Relaxed structures from a DFT study of interstitial H in amorphous In-Ga-Zn oxide (In:Ga:Zn = 1:2:1)

They can include metastable forms and reference structures, such as a clean host or a free molecule. Learned potentials proposed many of the starting structures, and made any amorphous part.

A periodic cell (Ga36HIn18O99Zn18, charge -1), relaxed in r2SCAN:
172
Lattice="12.9681 0 0 0 12.9681 0 0 0 12.9681" pbc="T T T"
Ga 11.41 8.351 0.033
Ga 5.803 10.717 0.096
O 0.019 1.453 0.208
O 2.654 7.575 0.24
Ga 1.184 6.287 0.272
O 11.636 10.196 0.292
O 2.184 12.643 0.301
O 12.682 4.949 0.524
O 5.229 5.251 0.472
O 9.667 8.186 0.631
O 6.834 9.237 0.666
Ga 8.621 9.761 0.689
Zn 2.499 3.563 0.775
O 12.932 7.679 0.843
In 11.088 1.353 1.047
O 7.194 11.76 1.092
O 4.684 11.872 1.082
O 3.303 1.843 1.188
O 7.679 3.652 1.155
Ga 9.238 6.436 1.191
Zn 3.836 6.465 1.339
Ga 1.462 1.106 1.382
O 2.281 5.304 1.407
O 1.759 10.148 1.358
O 9.083 1.074 1.592
Ga 6.549 5.029 1.725
O 7.526 6.567 1.824
Ga 11.253 10.866 2.019
Ga 0.785 8.828 2.069
Ga 12.632 4.158 2.198
O 9.423 10.601 2.208
O 11.753 12.582 2.156
O 6.259 1.455 2.289
O 1.039 2.809 2.26
Zn 6.409 8.153 2.262
Ga 6.025 12.572 2.304
Ga 7.901 2.229 2.353
O 11.214 2.986 2.385
O 10.482 5.832 2.394
In 2.913 11.594 2.371
O 4.623 7.535 2.732
Zn 4.414 1.91 2.768
O 1.346 12.924 2.844
O 12.242 9.588 2.928
H 9.561 8.236 3.109
O 1.7 7.821 3.3
O 4.325 0.014 3.39
O 6.178 4.665 3.463
O 3.61 3.271 3.838
Ga 10.307 7.064 3.767
Ga 3.427 8.396 3.827
Ga 12.719 0.009 3.862
O 8.668 2.91 3.877
O 0.208 4.727 3.938
O 7.191 8.859 3.907
O 3.529 10.25 3.872
O 6.795 11.873 3.859
Ga 10.511 2.596 4.058
In 8.406 10.618 4.116
In 1.619 3.034 4.271
Zn 0.566 6.645 4.293
O 11.15 0.938 4.42
Ga 4.824 4.299 4.692
O 11.807 7.523 4.758
Ga 11.818 9.581 4.762
O 12.213 11.51 4.923
O 0.901 1.218 5.045
In 7.759 4.377 5.071
O 9.061 6.456 5.113
In 5.244 12.402 5.123
Ga 7.544 7.647 5.193
O 9.983 9.607 5.159
O 10.821 3.708 5.476
O 6.032 3.213 5.587
O 3.349 8.266 5.699
O 6.664 6.15 5.799
Zn 3.104 10.202 5.863
Zn 10.551 12.756 5.898
O 4.041 5.262 6.08
Ga 2.026 0.429 6.231
O 0.835 6.355 6.247
O 1.798 11.554 6.183
O 8.764 11.586 6.218
O 1.571 3.602 6.336
In 12.617 4.483 6.252
O 12.845 9.425 6.325
O 3.828 0.434 6.493
Zn 2.722 6.713 6.634
O 4.954 10.8 6.63
O 6.237 0.447 6.709
O 9.465 1.28 6.708
O 7.644 8.741 6.702
Ga 0.104 11.188 6.832
Ga 9.193 9.806 6.892
O 8.69 4.224 7.001
Ga 10.124 2.89 7.142
In 12.351 7.609 7.129
Ga 5.463 5.85 7.168
In 9.391 6.268 7.238
In 5.54 2.448 7.4
Zn 5.876 9.24 7.398
O 11.617 12.115 7.437
O 11.422 5.704 7.59
O 10.266 8.2 7.614
In 8.084 0.139 7.718
O 11.947 2.995 7.707
Ga 4.995 12.311 7.796
O 1.238 0.712 7.916
Ga 2.508 3.948 7.864
O 5.23 7.448 8.009
O 5.972 4.497 8.243
O 3.749 2.672 8.397
O 2.679 5.719 8.416
Ga 0.171 2.031 8.682
O 9.166 10.342 8.699
O 0.936 10.979 8.7
O 7.015 1.97 8.85
Zn 10.61 11.731 8.943
O 6.536 12.157 8.963
In 7.777 4.001 9.109
O 12.819 8.171 9.136
O 3.755 11.954 9.122
Ga 1.968 12.444 9.137
O 9.71 3.067 9.178
Zn 10.843 4.665 9.228
O 1.359 3.36 9.273
O 9.027 5.823 9.306
O 5.897 9.531 9.466
O 9.255 12.938 9.583
In 10.283 8.613 9.711
Ga 5.414 7.783 9.829
Ga 0.282 9.824 9.943
O 12.253 1.528 10.239
Ga 2.929 5.973 10.226
O 11.415 10.364 10.243
In 7.728 10.435 10.25
O 3.651 7.664 10.446
Zn 4.741 10.907 10.379
O 1.978 0.64 10.544
In 6.508 0.741 10.496
In 3.226 2.487 10.468
Zn 12.752 6.745 10.456
In 10.134 1.569 10.623
O 11.976 4.923 10.685
O 8.469 8.498 10.655
O 4.029 4.608 10.817
O 6.315 6.64 10.914
Zn 0.627 4.011 11.09
Zn 8.321 6.622 11.061
O 7.125 4.058 11.199
O 4.727 1.299 11.344
O 1.387 6.007 11.298
O 11.307 7.674 11.334
O 1.458 9.596 11.328
Ga 0.426 0.749 11.539
O 6.41 11.619 11.476
Ga 5.611 5.08 11.619
O 12.911 11.938 11.56
O 8.002 1.508 11.756
Ga 2.999 8.726 11.879
Ga 11.138 11.355 11.866
O 1.906 3 11.991
O 4.349 9.964 12.017
O 9.126 10.832 12.153
O 10.517 0.116 12.268
O 10.177 2.95 12.322
Ga 8.366 3.42 12.425
Zn 11.053 4.743 12.421
O 9.197 5.513 12.516
Zn 1.209 11.047 12.718
Zn 3.891 0.439 12.827
In 8.499 12.813 12.945

A periodic cell (Ga36HIn18O99Zn18, charge -1), relaxed in HSE06:
172
Lattice="12.9681 0 0 0 12.9681 0 0 0 12.9681" pbc="T T T"
Ga 11.403 8.359 0.036
Ga 5.801 10.723 0.09
O 0.022 1.446 0.212
O 2.652 7.575 0.216
Ga 1.181 6.291 0.27
O 11.616 10.202 0.301
O 2.189 12.65 0.292
O 12.678 4.952 0.535
O 5.239 5.251 0.463
O 9.667 8.2 0.645
O 6.834 9.262 0.687
Ga 8.621 9.772 0.697
Zn 2.505 3.557 0.764
O 12.929 7.689 0.834
In 11.1 1.336 1.056
O 7.662 3.635 1.146
O 7.184 11.791 1.073
O 4.686 11.866 1.091
O 3.313 1.84 1.197
Ga 9.225 6.452 1.194
Zn 3.835 6.47 1.317
Ga 1.472 1.098 1.381
O 2.283 5.303 1.384
O 1.746 10.155 1.365
O 9.091 1.094 1.575
Ga 6.55 5.023 1.723
O 7.51 6.565 1.816
Ga 11.24 10.867 2.027
Ga 0.77 8.835 2.07
Ga 12.662 4.135 2.192
O 9.41 10.61 2.219
O 11.74 12.58 2.169
O 6.274 1.444 2.337
O 1.062 2.798 2.265
Zn 6.398 8.152 2.272
Ga 6.031 12.565 2.312
Ga 7.908 2.231 2.36
O 11.237 2.972 2.383
O 10.45 5.85 2.406
In 2.913 11.585 2.372
O 4.605 7.537 2.724
Zn 4.412 1.89 2.785
O 1.343 12.906 2.829
O 12.229 9.592 2.931
H 9.543 8.253 3.131
O 1.678 7.814 3.289
O 4.337 12.959 3.403
O 6.183 4.65 3.46
Ga 10.296 7.07 3.777
Ga 3.402 8.384 3.817
Ga 12.726 0.002 3.865
O 8.685 2.926 3.872
O 3.615 3.255 3.864
O 0.224 4.712 3.931
O 7.195 8.849 3.916
O 3.498 10.233 3.855
O 6.8 11.857 3.863
Ga 10.528 2.599 4.056
In 8.398 10.598 4.121
In 1.628 3.037 4.279
Zn 0.545 6.64 4.294
O 11.168 0.944 4.428
Ga 4.831 4.297 4.691
O 11.797 7.533 4.757
Ga 11.807 9.582 4.765
O 12.226 11.506 4.921
O 0.941 1.211 5.027
In 7.757 4.366 5.081
O 9.07 6.468 5.14
In 5.278 12.426 5.132
Ga 7.557 7.645 5.202
O 9.976 9.631 5.172
O 10.85 3.693 5.482
O 6.034 3.225 5.603
O 3.326 8.26 5.685
O 6.675 6.144 5.787
Zn 3.115 10.205 5.843
Zn 10.547 12.767 5.905
O 4.056 5.274 6.068
Ga 2.029 0.41 6.231
O 1.793 11.542 6.198
O 8.752 11.59 6.237
O 1.569 3.617 6.337
In 12.621 4.483 6.266
O 0.815 6.358 6.25
O 12.815 9.424 6.334
O 3.828 0.411 6.493
Zn 2.713 6.701 6.625
O 4.963 10.814 6.617
O 6.232 0.474 6.715
O 9.457 1.285 6.715
O 7.642 8.751 6.697
Ga 0.096 11.183 6.83
Ga 9.181 9.814 6.903
O 8.708 4.226 6.99
Ga 10.132 2.887 7.14
In 12.345 7.613 7.138
Ga 5.476 5.852 7.154
In 9.41 6.26 7.244
In 5.555 2.472 7.418
Zn 5.879 9.249 7.397
O 11.613 12.109 7.431
O 11.428 5.706 7.591
O 10.26 8.197 7.635
In 8.072 0.147 7.716
O 11.95 2.997 7.718
Ga 4.973 12.32 7.788
O 1.237 0.711 7.91
Ga 2.503 3.939 7.871
O 5.239 7.444 7.999
O 5.998 4.508 8.232
O 3.76 2.681 8.398
O 2.679 5.707 8.417
Ga 0.171 2.022 8.686
O 9.155 10.342 8.713
O 0.919 10.986 8.705
O 7.011 1.982 8.861
Zn 10.602 11.735 8.939
O 6.51 12.182 8.956
In 7.789 4.001 9.108
O 12.825 8.172 9.133
O 3.741 11.939 9.113
Ga 1.962 12.44 9.13
O 9.71 3.065 9.172
Zn 10.846 4.659 9.232
O 1.36 3.346 9.272
O 9.022 5.812 9.294
O 5.912 9.52 9.463
O 9.258 12.961 9.566
In 10.287 8.63 9.715
Ga 5.416 7.774 9.814
Ga 0.279 9.823 9.941
O 12.25 1.518 10.239
Ga 2.933 5.968 10.223
O 11.414 10.376 10.246
In 7.729 10.411 10.266
O 3.658 7.657 10.438
Zn 4.755 10.9 10.363
O 1.962 0.644 10.528
In 6.501 0.737 10.488
In 3.225 2.475 10.463
Zn 12.747 6.751 10.464
In 10.138 1.57 10.613
O 11.973 4.928 10.693
O 8.487 8.498 10.663
O 4.036 4.608 10.812
O 6.315 6.638 10.902
Zn 0.638 4.022 11.081
Zn 8.325 6.615 11.055
O 7.134 4.064 11.194
O 4.719 1.283 11.324
O 1.39 6.007 11.292
O 11.316 7.707 11.33
O 1.47 9.604 11.312
Ga 0.424 0.744 11.541
O 6.418 11.599 11.46
Ga 5.616 5.081 11.613
O 12.906 11.939 11.575
O 7.977 1.489 11.758
Ga 3.004 8.727 11.863
Ga 11.138 11.359 11.873
O 1.917 2.999 11.978
O 4.349 9.966 12.01
O 9.123 10.842 12.164
O 10.514 0.12 12.266
O 10.151 2.949 12.293
Ga 8.342 3.381 12.419
Zn 11.04 4.737 12.426
O 9.204 5.536 12.527
Zn 1.226 11.048 12.712
Zn 3.902 0.446 12.839
In 8.508 12.821 12.947

A periodic cell (Ga36In18O99Zn18), relaxed in r2SCAN:
171
Lattice="12.9681 0 0 0 12.9681 0 0 0 12.9681" pbc="T T T"
In 8.539 12.824 -0.001
Ga 11.378 8.37 0.052
Ga 5.765 10.699 0.083
O 0.045 1.449 0.229
Ga 1.147 6.254 0.272
O 2.632 7.523 0.268
O 11.658 10.217 0.267
O 2.189 12.621 0.295
O 5.166 5.158 0.499
O 12.637 4.954 0.564
O 6.803 9.238 0.639
O 9.622 8.307 0.652
Ga 8.567 9.863 0.67
Zn 2.566 3.535 0.765
O 12.919 7.676 0.815
In 11.122 1.368 1.077
O 7.225 11.726 1.071
O 4.702 11.866 1.096
O 3.327 1.815 1.205
O 7.671 3.62 1.171
Ga 9.147 6.582 1.201
O 1.814 10.107 1.334
Ga 1.49 1.065 1.397
O 2.219 5.249 1.427
Zn 3.791 6.402 1.376
O 9.117 1.084 1.606
Ga 6.519 4.981 1.73
O 7.416 6.56 1.744
Ga 0.825 8.786 2.032
Ga 11.298 10.872 2
Ga 12.756 4.096 2.193
Zn 6.337 8.136 2.202
O 9.459 10.647 2.163
O 11.789 12.59 2.16
O 6.293 1.405 2.329
O 1.068 2.726 2.309
Ga 6.057 12.524 2.315
Ga 7.917 2.211 2.382
O 11.214 3.069 2.366
In 2.941 11.551 2.381
O 10.335 6.369 2.55
Zn 4.437 1.863 2.791
O 4.603 7.479 2.753
O 12.299 9.578 2.891
O 1.38 12.87 2.851
O 1.712 7.793 3.299
O 4.349 12.942 3.415
O 6.198 4.628 3.483
O 3.63 3.249 3.834
Ga 3.425 8.363 3.842
O 7.312 8.72 3.793
O 6.802 11.765 3.849
Ga 12.759 -0.001 3.861
O 8.705 2.902 3.888
O 3.55 10.212 3.885
Ga 10.558 2.619 4.046
O 0.254 4.676 3.954
In 8.449 10.524 4.031
Ga 10.31 7.321 4.062
In 1.655 2.989 4.316
Zn 0.642 6.571 4.3
O 11.22 0.973 4.415
Ga 4.834 4.266 4.71
O 10.03 9.154 4.665
Ga 11.906 9.602 4.729
O 11.96 7.503 4.842
O 12.18 11.498 4.901
O 0.957 1.164 5.063
In 7.748 4.317 5.094
In 5.292 12.361 5.132
O 9.038 6.504 5.185
Ga 7.454 7.598 5.194
O 10.842 3.694 5.497
O 6.029 3.146 5.591
O 3.371 8.242 5.719
O 6.631 6.087 5.81
Zn 3.121 10.183 5.868
Zn 10.612 12.717 5.853
O 9.061 11.307 5.961
O 4.035 5.199 6.115
O 1.816 11.535 6.189
Ga 2.088 0.405 6.258
In 12.635 4.47 6.277
O 0.88 6.315 6.284
O 1.57 3.553 6.369
O 12.77 9.474 6.386
O 3.898 0.428 6.523
O 7.57 8.751 6.648
O 4.962 10.772 6.643
O 6.323 0.374 6.714
O 9.484 1.209 6.69
Zn 2.754 6.697 6.668
Ga 9.148 9.705 6.912
Ga 0.142 11.207 6.905
O 8.695 4.176 7.001
Ga 10.138 2.843 7.128
In 12.378 7.595 7.112
Ga 5.452 5.795 7.208
In 9.384 6.225 7.277
In 5.519 2.391 7.401
Zn 5.821 9.195 7.431
O 11.691 12.21 7.452
O 11.424 5.712 7.601
O 10.226 8.216 7.551
O 11.947 2.989 7.741
Ga 5.053 12.268 7.813
In 8.104 0.266 7.857
O 1.285 0.696 7.935
Ga 2.528 3.944 7.872
O 5.245 7.395 8.048
O 5.984 4.433 8.252
O 3.75 2.653 8.411
O 2.707 5.709 8.436
Ga 0.204 2.017 8.681
O 9.139 10.39 8.655
O 0.981 10.963 8.726
O 6.993 1.932 8.886
Zn 10.625 11.736 8.893
O 6.601 12.133 8.982
In 7.781 3.974 9.139
O 12.725 8.178 9.143
O 3.797 11.954 9.135
O 9.702 3.022 9.161
Zn 10.875 4.603 9.218
Ga 2.007 12.439 9.167
O 1.368 3.362 9.28
O 9.026 5.787 9.323
O 5.872 9.507 9.482
O 9.321 12.956 9.613
In 10.309 8.628 9.692
Ga 5.416 7.754 9.871
Ga 0.271 9.822 9.957
Ga 2.918 5.958 10.25
In 7.715 10.434 10.237
O 11.409 10.39 10.218
O 12.302 1.553 10.264
Zn 4.693 10.848 10.399
In 6.464 0.697 10.549
In 3.229 2.497 10.48
Zn 12.712 6.743 10.485
O 3.648 7.644 10.479
O 2.015 0.635 10.566
In 10.198 1.582 10.645
O 8.466 8.487 10.569
O 11.952 4.91 10.709
O 4.033 4.6 10.828
O 6.325 6.629 10.967
Zn 0.606 3.99 11.09
Zn 8.344 6.628 11.083
O 7.133 4.053 11.225
O 1.36 5.997 11.298
O 1.426 9.549 11.343
O 4.723 1.327 11.383
O 11.272 7.688 11.353
O 6.351 11.594 11.468
O 12.933 11.937 11.54
Ga 0.464 0.746 11.561
Ga 5.607 5.064 11.651
O 7.975 1.477 11.776
Ga 11.15 11.375 11.846
Ga 2.966 8.687 11.913
O 1.903 3.002 12
O 4.295 9.945 12.045
O 9.111 10.867 12.099
O 10.55 0.133 12.289
O 10.145 2.965 12.317
Ga 8.318 3.32 12.441
Zn 11.009 4.77 12.445
O 9.225 5.607 12.581
Zn 1.206 11.025 12.721
Zn 3.893 0.422 12.834

A periodic cell (Ga36HIn18O99Zn18, charge +1), relaxed in r2SCAN:
172
Lattice="12.9681 0 0 0 12.9681 0 0 0 12.9681" pbc="T T T"
In 8.554 12.814 0.036
O 0.083 1.522 0.091
Ga 11.496 8.479 0.095
Ga 5.859 10.71 0.111
Ga 1.117 6.158 0.17
O 2.221 12.603 0.307
O 2.628 7.77 0.411
O 11.713 10.312 0.409
O 12.692 4.885 0.467
O 5.281 5.311 0.526
Zn 2.566 3.545 0.685
O 6.918 9.246 0.66
O 0.025 7.614 0.793
O 9.797 8.299 0.846
Ga 8.69 9.841 0.776
In 11.13 1.475 0.945
O 3.348 1.841 1.095
O 4.721 11.847 1.093
O 7.232 11.763 1.127
O 7.704 3.662 1.185
Ga 9.292 6.541 1.247
Ga 1.486 1.093 1.31
O 2.333 5.313 1.252
Zn 3.859 6.468 1.387
O 1.555 10.276 1.54
O 9.132 1.156 1.568
Ga 1.37 8.526 1.697
Ga 6.609 5.057 1.772
O 7.597 6.582 1.905
O 11.816 12.74 2.001
Ga 12.775 4.148 2.15
O 1.114 2.784 2.207
Zn 6.449 8.167 2.232
O 6.296 1.457 2.309
O 11.277 3.072 2.316
O 9.471 10.685 2.29
Ga 11.328 10.987 2.271
Ga 6.036 12.577 2.323
Ga 7.929 2.238 2.393
O 10.594 6.002 2.398
In 2.925 11.619 2.395
H 11.434 8.417 2.626
Zn 4.429 1.925 2.704
O 4.678 7.561 2.737
O 1.376 0.012 2.83
O 11.967 9.185 2.888
O 1.855 7.792 3.298
O 4.316 0.051 3.364
O 6.206 4.694 3.508
Ga 12.682 0.092 3.733
O 3.628 3.284 3.784
O 0.406 4.796 3.818
O 8.724 2.963 3.89
Ga 3.542 8.419 3.896
O 7.298 8.813 3.855
O 3.62 10.288 3.907
O 6.748 11.851 3.887
Ga 10.576 2.743 3.994
In 8.39 10.634 4.126
In 1.65 3.013 4.241
Ga 10.651 6.038 4.185
O 11.833 11.355 4.209
Zn 0.69 6.693 4.332
O 11.181 1.081 4.441
Ga 4.818 4.284 4.689
Ga 11.65 9.465 4.746
O 11.809 7.317 4.869
O 0.843 1.214 5.011
O 10.957 4.309 4.98
In 7.724 4.34 5.123
O 9.064 6.371 5.115
O 9.847 9.401 5.138
In 5.151 12.329 5.103
Ga 7.616 7.638 5.172
O 6.006 3.185 5.603
O 3.374 8.286 5.751
Zn 10.493 12.801 5.792
O 6.772 6.152 5.923
Zn 3.064 10.216 5.873
O 1.62 11.481 6.027
O 4.074 5.289 6.061
Ga 1.933 0.351 6.166
O 8.794 11.55 6.158
O 1.571 3.595 6.296
In 12.642 4.504 6.285
O 0.878 6.365 6.308
O 12.714 9.43 6.266
O 3.72 0.286 6.471
O 6.147 0.425 6.714
O 9.379 1.258 6.663
Zn 2.766 6.716 6.681
O 7.604 8.718 6.703
O 4.912 10.75 6.654
Ga 9.161 9.749 6.885
O 8.779 4.151 6.989
Ga 0.15 11.055 7.029
In 12.328 7.581 7.143
Ga 5.471 5.846 7.19
O 11.587 12 7.236
In 9.336 6.248 7.266
In 5.531 2.439 7.431
Ga 9.992 2.757 7.396
O 11.846 2.806 7.362
Zn 5.831 9.184 7.4
O 11.402 5.658 7.633
O 10.238 8.156 7.64
In 8.026 0.055 7.656
Ga 4.963 12.268 7.792
O 1.172 0.638 7.867
Ga 2.47 3.927 7.855
O 5.18 7.416 8.062
O 5.971 4.468 8.243
O 3.703 2.644 8.404
O 2.723 5.679 8.437
Ga 0.08 2.003 8.522
O 9.166 10.358 8.664
O 0.982 10.965 8.747
Zn 10.613 11.759 8.847
O 7.03 1.964 8.861
O 6.536 12.114 8.947
O 1.16 3.395 9.104
O 12.773 8.256 9.134
O 3.757 11.946 9.149
Ga 2 12.493 9.139
In 7.727 3.998 9.188
O 9.73 3.1 9.254
Zn 10.738 4.811 9.334
O 8.954 5.808 9.327
O 9.27 0.006 9.48
O 5.906 9.513 9.48
In 10.327 8.671 9.717
Ga 5.438 7.776 9.87
Ga 0.256 9.882 10.044
O 12.209 1.493 10.106
Ga 2.983 5.945 10.235
In 7.74 10.417 10.24
O 11.399 10.458 10.228
Zn 4.772 10.901 10.393
O 1.984 0.702 10.517
In 6.54 0.686 10.482
In 3.308 2.485 10.489
Zn 12.76 6.838 10.482
In 10.122 1.535 10.627
O 3.69 7.631 10.55
O 11.967 5.018 10.705
O 8.522 8.523 10.669
O 4.108 4.609 10.836
Zn 0.592 4.013 10.937
O 6.363 6.645 10.943
Zn 8.351 6.672 11.13
O 4.763 1.245 11.328
O 7.149 4.053 11.266
O 1.417 6.078 11.262
Ga 0.391 0.761 11.436
O 11.365 7.825 11.386
O 1.428 9.584 11.418
O 6.458 11.605 11.48
O 12.936 11.937 11.511
Ga 5.656 5.108 11.683
O 8.018 1.466 11.757
O 1.938 3.135 11.867
Ga 3.018 8.762 11.884
Ga 11.152 11.376 11.924
O 4.384 9.967 12.035
O 10.546 0.159 12.235
O 9.191 10.856 12.205
O 10.165 2.979 12.299
Zn 11.02 4.787 12.436
Ga 8.329 3.287 12.466
O 9.268 5.662 12.571
Zn 3.933 0.37 12.81
Zn 1.107 11.076 12.818

A periodic cell (Ga36HIn18O99Zn18, charge +1), relaxed in HSE06:
172
Lattice="12.9681 0 0 0 12.9681 0 0 0 12.9681" pbc="T T T"
In 8.565 12.812 0.041
O 0.081 1.518 0.094
Ga 11.501 8.493 0.103
Ga 5.859 10.716 0.108
Ga 1.111 6.149 0.166
O 2.222 12.621 0.29
O 2.633 7.76 0.388
O 11.702 10.323 0.424
O 12.687 4.887 0.476
O 5.295 5.311 0.52
Zn 2.56 3.534 0.669
O 6.921 9.27 0.687
O 0.035 7.62 0.779
Ga 8.695 9.846 0.784
In 11.131 1.474 0.941
O 9.807 8.315 0.861
O 3.354 1.842 1.109
O 4.718 11.842 1.1
O 7.216 11.795 1.108
O 7.686 3.643 1.178
O 2.335 5.307 1.231
Ga 1.488 1.085 1.312
Ga 9.289 6.56 1.256
Zn 3.862 6.462 1.37
O 9.128 1.179 1.545
O 1.597 10.26 1.504
Ga 1.391 8.518 1.674
Ga 6.614 5.05 1.772
O 7.59 6.577 1.899
O 11.784 12.756 2.019
Ga 12.792 4.131 2.144
O 1.124 2.769 2.213
Zn 6.444 8.163 2.246
O 11.289 3.064 2.312
O 9.449 10.699 2.305
Ga 11.306 11.002 2.281
Ga 6.035 12.57 2.33
O 6.305 1.446 2.362
Ga 7.93 2.239 2.403
O 10.565 6.016 2.423
In 2.925 11.607 2.399
H 11.389 8.444 2.633
Zn 4.424 1.91 2.723
O 4.667 7.555 2.733
O 1.359 12.944 2.805
O 11.93 9.201 2.896
O 1.842 7.782 3.278
O 4.318 0.028 3.376
O 6.21 4.664 3.502
Ga 12.68 0.097 3.731
O 3.633 3.264 3.82
O 0.422 4.788 3.8
O 8.737 2.978 3.889
Ga 3.522 8.403 3.887
O 7.319 8.799 3.862
O 3.59 10.263 3.885
O 6.744 11.835 3.891
Ga 10.59 2.755 3.991
In 8.379 10.621 4.139
In 1.654 3.028 4.245
Ga 10.65 6.048 4.202
O 11.83 11.367 4.209
Zn 0.677 6.686 4.325
O 11.203 1.104 4.461
Ga 4.827 4.281 4.694
Ga 11.642 9.481 4.751
O 11.806 7.325 4.875
O 0.887 1.21 4.981
O 10.985 4.318 4.975
In 7.723 4.33 5.134
In 5.183 12.372 5.115
O 9.077 6.378 5.155
Ga 7.626 7.63 5.184
O 9.846 9.423 5.158
O 6.011 3.196 5.625
O 3.358 8.279 5.737
Zn 3.08 10.22 5.848
Zn 10.494 12.816 5.804
O 6.755 6.143 5.879
O 1.619 11.475 6.04
O 4.081 5.287 6.061
Ga 1.935 0.34 6.161
O 8.774 11.549 6.173
O 1.557 3.608 6.297
In 12.637 4.508 6.306
O 0.863 6.367 6.308
O 12.696 9.436 6.271
O 3.72 0.271 6.471
O 4.924 10.766 6.637
O 6.142 0.45 6.731
O 9.362 1.257 6.67
Zn 2.759 6.707 6.676
O 7.603 8.715 6.704
Ga 9.151 9.75 6.898
O 8.796 4.154 6.979
Ga 0.147 11.055 7.03
In 12.328 7.589 7.142
Ga 5.483 5.845 7.173
O 11.587 12 7.237
In 9.367 6.238 7.281
Ga 9.984 2.751 7.401
O 11.836 2.809 7.374
Zn 5.829 9.19 7.393
In 5.541 2.464 7.452
O 11.415 5.663 7.644
In 8.017 0.052 7.656
O 10.239 8.153 7.663
Ga 4.947 12.272 7.786
O 1.171 0.638 7.858
Ga 2.461 3.924 7.857
O 5.191 7.411 8.05
O 6.002 4.482 8.235
O 3.711 2.662 8.41
O 2.718 5.669 8.442
Ga 0.075 1.993 8.521
O 9.159 10.357 8.676
O 0.968 10.971 8.749
Zn 10.611 11.759 8.848
O 7.013 1.977 8.882
O 6.52 12.127 8.941
O 1.147 3.39 9.092
O 12.784 8.252 9.125
O 3.747 11.934 9.14
Ga 1.994 12.49 9.13
In 7.731 3.998 9.203
O 9.722 3.094 9.254
Zn 10.739 4.796 9.34
O 8.954 5.794 9.32
O 9.276 0.025 9.459
O 5.913 9.5 9.472
In 10.333 8.689 9.724
Ga 5.437 7.763 9.854
Ga 0.256 9.87 10.036
O 12.206 1.489 10.107
Ga 2.987 5.939 10.236
In 7.733 10.393 10.24
O 11.405 10.466 10.229
Zn 4.779 10.89 10.379
O 1.971 0.709 10.496
In 6.532 0.675 10.476
In 3.312 2.472 10.485
Zn 12.756 6.841 10.487
O 3.696 7.623 10.542
In 10.125 1.53 10.621
O 11.962 5.023 10.713
O 8.538 8.528 10.671
O 4.114 4.608 10.836
Zn 0.598 4.02 10.917
O 6.364 6.64 10.93
Zn 8.354 6.673 11.128
O 4.758 1.233 11.315
O 7.158 4.053 11.272
O 1.418 6.071 11.258
Ga 0.393 0.761 11.439
O 11.39 7.873 11.381
O 1.447 9.593 11.393
O 6.466 11.582 11.464
O 12.933 11.943 11.521
Ga 5.661 5.108 11.68
O 7.998 1.436 11.757
O 1.944 3.129 11.847
Ga 3.027 8.761 11.872
Ga 11.159 11.379 11.933
O 4.388 9.966 12.028
O 10.543 0.163 12.23
O 9.196 10.865 12.223
O 10.138 2.973 12.282
Zn 11.007 4.777 12.441
Ga 8.301 3.232 12.466
O 9.291 5.707 12.579
Zn 3.944 0.381 12.829
Zn 1.136 11.081 12.797
